Relaxed crystal structures

SnWO4 (C2/c), relaxed in r2SCAN:
{"group": "I2/a", "cell": {"a": 5.242, "b": 12.116, "c": 5.62, "beta": 91.6}, "sites": [["Sn", "4e", 0.25, 0.6402, 0], ["W", "4e", 0.25, 0.135, 0], ["O", "8f", 0.5021, 0.2163, 0.1497], ["O", "8f", 0.3882, 0.4475, 0.2829]]}

SnSiO3 (R-3), relaxed in r2SCAN:
{"group": "R-3", "cell": {"a": 4.699, "c": 22.36}, "sites": [["Sn", "6c", 0, 0, 0.0978], ["Si", "6c", 0, 0, 0.3333], ["O", "18f", 0.3714, -0.0001, 0.0437]]}

SnGeO3 (R-3), relaxed in r2SCAN:
{"group": "R-3", "cell": {"a": 4.937, "c": 21.941}, "sites": [["Sn", "6c", 0, 0, 0.1002], ["Ge", "6c", 0, 0, 0.3333], ["O", "18f", 0.3636, -0.0003, 0.0474]]}

Sn3GeO6 (R3), relaxed in r2SCAN:
{"group": "R3", "cell": {"a": 5.141, "c": 21.694}, "sites": [["Sn", "3a", 0, 0, 0.102], ["Sn", "3a", 0, 0, 0.8996], ["Ge", "3a", 0, 0, 0.334], ["Sn", "3a", 0, 0, 0.6676], ["O", "9b", 0.3441, -0.0222, 0.0502], ["O", "9b", -0.3659, -0.0213, -0.0488]]}

SnGe3O6 (R3), relaxed in r2SCAN:
{"group": "R3", "cell": {"a": 4.893, "c": 21.069}, "sites": [["Sn", "3a", 0, 0, 0.1063], ["Ge", "3a", 0, 0, 0.905], ["Ge", "3a", 0, 0, 0.3338], ["Ge", "3a", 0, 0, 0.6673], ["O", "9b", 0.3657, -0.0003, 0.0498], ["O", "9b", -0.3477, 0.0004, -0.0488]]}

Sn7Ge9O24 (R3), relaxed in r2SCAN:
{"group": "R3", "cell": {"a": 9.925, "c": 21.526}, "sites": [["Ge", "3a", 0, 0, 0.0937], ["Ge", "3a", 0, 0, 0.9073], ["Sn", "9b", 0.503, 0.0072, 0.1032], ["Sn", "9b", 0.5026, 0.0044, 0.8975], ["Sn", "3a", 0, 0, 0.3339], ["Ge", "3a", 0, 0, 0.6668], ["Ge", "9b", 0.5002, 0.0009, 0.3335], ["Ge", "9b", 0.4961, -0.0083, 0.6673], ["O", "9b", 0.8291, 0.0025, 0.0489], ["O", "9b", 0.319, 0.0011, 0.0471], ["O", "9b", 0.8158, 0.5005, 0.049], ["O", "9b", 0.3137, 0.485, 0.0519], ["O", "9b", 0.173, 0.0019, -0.048], ["O", "9b", 0.6822, 0.0011, -0.0463], ["O", "9b", 0.1721, 0.4847, -0.051], ["O", "9b", 0.6838, 0.5004, -0.0484]]}

Sn7Ge9O24 (R3), relaxed in r2SCAN:
{"group": "R3", "cell": {"a": 9.851, "c": 21.782}, "sites": [["Ge", "3a", 0, 0, 0.0928], ["Sn", "3a", 0, 0, 0.8998], ["Sn", "9b", 0.4995, 0.0003, 0.1029], ["Sn", "9b", 0.4994, -0.001, 0.9003], ["Ge", "3a", 0, 0, 0.3354], ["Ge", "3a", 0, 0, 0.6685], ["Ge", "9b", 0.4995, 0.0005, 0.3345], ["Ge", "9b", 0.4991, -0.0006, 0.6681], ["O", "9b", 0.8267, 0.0002, 0.0481], ["O", "9b", 0.3188, 0.0001, 0.0489], ["O", "9b", 0.8184, 0.5015, 0.0497], ["O", "9b", 0.3171, 0.4987, 0.0499], ["O", "9b", 0.1833, -0.0002, -0.0476], ["O", "9b", 0.6817, -0.0002, -0.0456], ["O", "9b", 0.1822, 0.5004, -0.046], ["O", "9b", 0.6813, 0.4994, -0.0462]]}

Sn7Ge9O24 (R3), relaxed in r2SCAN:
{"group": "R3", "cell": {"a": 4.926, "c": 87.08}, "sites": [["Sn", "3a", 0, 0, 0.0255], ["Ge", "3a", 0, 0, 0.9772], ["Ge", "3a", 0, 0, 0.3336], ["Ge", "3a", 0, 0, 0.6669], ["O", "9b", 0.3669, -0.0003, 0.0122], ["O", "9b", 0.6521, 0.0004, 0.9885], ["Sn", "3a", 0, 0, 0.2779], ["Sn", "3a", 0, 0, 0.2272], ["Ge", "3a", 0, 0, 0.5858], ["Ge", "3a", 0, 0, 0.9192], ["O", "9b", 0.3633, -0.0002, 0.2644], ["O", "9b", 0.6364, 0.0002, 0.2405], ["Sn", "3a", 0, 0, 0.5271], ["Sn", "3a", 0, 0, 0.4765], ["Ge", "3a", 0, 0, 0.835], ["Ge", "3a", 0, 0, 0.1684], ["O", "9b", 0.3633, -0.0003, 0.5137], ["O", "9b", 0.6363, 0.0003, 0.4897], ["Sn", "3a", 0, 0, 0.7764], ["Sn", "3a", 0, 0, 0.7257], ["Ge", "3a", 0, 0, 0.0843], ["Ge", "3a", 0, 0, 0.4177], ["O", "9b", 0.3633, -0.0003, 0.7629], ["O", "9b", 0.6363, 0.0003, 0.739]]}

Sn3Ge5O12 (R-3), relaxed in r2SCAN:
{"group": "R-3", "cell": {"a": 4.915, "c": 86.357}, "sites": [["Sn", "6c", 0, 0, 0.0986], ["Sn", "6c", 0, 0, 0.1497], ["Sn", "6c", 0, 0, 0.398], ["Ge", "6c", 0, 0, 0.0392], ["Ge", "6c", 0, 0, 0.2092], ["Ge", "6c", 0, 0, 0.2942], ["Ge", "6c", 0, 0, 0.3492], ["Ge", "6c", 0, 0, 0.4575], ["O", "18f", 0.0003, 0.3483, 0.6393], ["O", "18f", 0.0003, 0.3636, 0.1363], ["O", "18f", 0.0003, 0.3636, 0.8879], ["O", "18f", 0.0003, 0.367, 0.3847]]}
